Relaxed point defects in PtGe2 (Pnnm)

Each is one defect in a periodic cell, named by the atoms that it adds and removes. Nearby atoms may have rearranged, and its site needn't be the most stable one. Unless it was free, the lattice is the bulk crystal's, which may come from another functional.

P in place of one Pt atom (Ge32PPt15), relaxed in r2SCAN:
48
Lattice="-5.7629 -6.2266 5.9234 5.7629 -6.2266 5.9234 5.7629 6.2266 5.9234" pbc="T T T"
Pt 0.006 0.003 2.816
Ge -0.95 -2.338 2.953
Pt -2.873 -3.119 4.427
Pt 2.896 -3.112 4.439
Ge 1.918 -0.781 4.416
Ge 3.85 0.8 4.433
Pt 0.005 -6.224 5.92
Ge 0.961 -3.897 5.911
Ge -0.96 -2.318 5.907
Ge 4.757 -2.3 5.934
Pt 0.004 0.002 5.865
Ge 4.795 3.784 5.943
P 5.764 -6.22 6.258
Ge 1.857 -7.078 7.404
Ge -1.847 -5.371 7.405
Pt -2.855 -3.093 7.418
Pt 2.854 -3.084 7.41
Ge 1.897 -0.774 7.361
Ge 3.841 0.788 7.406
Ge -3.666 -7.043 7.547
Ge 3.676 -5.406 7.547
Pt 5.767 0.003 8.844
Ge -0.939 -8.545 8.89
Pt 0.005 -6.224 8.925
Ge 0.95 -3.902 8.889
Ge 6.724 -3.882 8.878
Ge -0.944 -2.293 8.897
Ge 4.794 -2.303 8.892
Pt 0.006 0.003 8.86
Ge 6.743 2.31 8.892
Ge 3.855 -5.439 10.337
Ge 1.922 -0.795 10.271
Ge 9.614 0.801 10.267
Ge 1.925 -7.021 10.354
Pt 2.879 -3.108 10.36
Pt 8.648 -3.101 10.357
Ge 7.668 -0.789 10.375
Ge 3.867 0.796 10.375
Pt 0.007 -6.224 11.844
Ge 6.73 -3.904 11.83
Ge 4.81 -2.323 11.835
Ge 0.982 -10.001 11.866
Ge 1.018 -3.921 11.857
Ge 1.932 -7.01 13.333
Ge 3.876 -5.448 13.285
Pt 2.919 -3.138 13.338
Pt 8.627 -3.129 13.334
Ge 6.718 -3.928 14.82

P in place of one Ge atom (Ge31PPt16), relaxed in r2SCAN:
48
Lattice="-5.7629 -6.2266 5.9234 5.7629 -6.2266 5.9234 5.7629 6.2266 5.9234" pbc="T T T"
Ge -0.995 -2.334 3.008
Pt 0 -0.014 3.012
Ge 3.87 0.802 4.445
Pt 2.908 3.129 4.445
Pt 2.925 -3.114 4.461
Ge 1.938 -0.789 4.461
Pt -0.006 -6.226 5.923
Ge 0.979 -3.901 5.923
Ge 4.879 -2.351 5.923
Ge -0.989 -2.33 5.923
Ge 4.819 3.962 5.923
Ge -3.869 -7.031 7.425
Ge 1.928 -7.006 7.393
Ge -1.935 -5.454 7.401
Ge 3.877 -5.435 7.414
Pt 2.925 -3.114 7.386
Ge 1.938 -0.789 7.386
Ge 3.87 0.802 7.401
Pt 2.908 3.129 7.402
Ge 0.969 -3.897 8.848
Ge -0.995 -2.334 8.838
Pt 0 -0.014 8.835
Ge -0.967 -8.543 8.865
Pt -0.002 -6.218 8.853
Ge 4.795 -2.316 8.905
Pt 5.761 0.008 8.918
Ge 6.732 2.33 8.922
Ge 6.719 -3.918 8.953
Ge 1.894 -0.804 10.345
Pt 2.783 -9.376 10.395
Ge 1.896 -7.016 10.351
Ge 3.831 -5.44 10.369
Pt 2.859 -3.119 10.353
Ge 7.691 -0.779 10.377
Ge 3.827 0.773 10.369
Ge 9.64 0.792 10.356
Pt 0.046 -12.377 11.847
P 0.996 -10.121 11.847
Pt 0.016 -6.232 11.847
Pt 5.752 -6.228 11.847
Ge 0.961 -3.903 11.847
Ge 6.737 -3.895 11.847
Ge 4.781 -2.33 11.847
Pt 2.783 -9.376 13.298
Ge 1.896 -7.016 13.342
Ge 3.831 -5.44 13.325
Pt 2.859 -3.119 13.341
Ge 6.719 -3.918 14.741
